Relaxed crystal structures

Ni2SnO4 (Fd-3m), relaxed in r2SCAN+U:
{"group": "Fd-3m", "origin": 2, "cell": {"a": 8.55}, "sites": [["Sn", "8a", 0.125, 0.125, 0.125], ["Ni", "16d", 0.5, 0.5, 0.5], ["O", "32e", 0.2582, 0.2582, 0.2582]]}

Ni3TeO6 (Ia-3), relaxed in r2SCAN+U:
{"group": "Ia-3", "cell": {"a": 9.515}, "sites": [["Te", "8b", 0.25, 0.25, 0.25], ["Ni", "24d", 0.4608, 0, 0.25], ["O", "48e", 0.3798, 0.1678, 0.3849]]}

Ni2GeO4 (Imma), relaxed in r2SCAN+U:
{"group": "Imma", "cell": {"a": 5.809, "b": 11.743, "c": 8.334}, "sites": [["Ni", "4a", 0, 0, 0], ["Ni", "4e", 0, 0.25, 0.9819], ["Ni", "8g", 0.25, 0.1282, 0.25], ["Ge", "8h", 0, 0.1181, 0.6186], ["O", "4e", 0, 0.25, 0.2248], ["O", "4e", 0, 0.25, 0.7308], ["O", "8h", 0, 0.9987, 0.2488], ["O", "16j", 0.249, 0.1236, 0.9996]]}

Ni2GeO4 (Pnma), relaxed in r2SCAN+U:
{"group": "Pnma", "cell": {"a": 10.228, "b": 5.963, "c": 4.896}, "sites": [["Ni", "4a", 0, 0, 0], ["Ni", "4c", 0.2725, 0.25, 0.9954], ["Ge", "4c", 0.0957, 0.25, 0.4371], ["O", "4c", 0.0936, 0.25, 0.7918], ["O", "4c", 0.4391, 0.25, 0.2256], ["O", "8d", 0.1648, 0.0181, 0.2639]]}
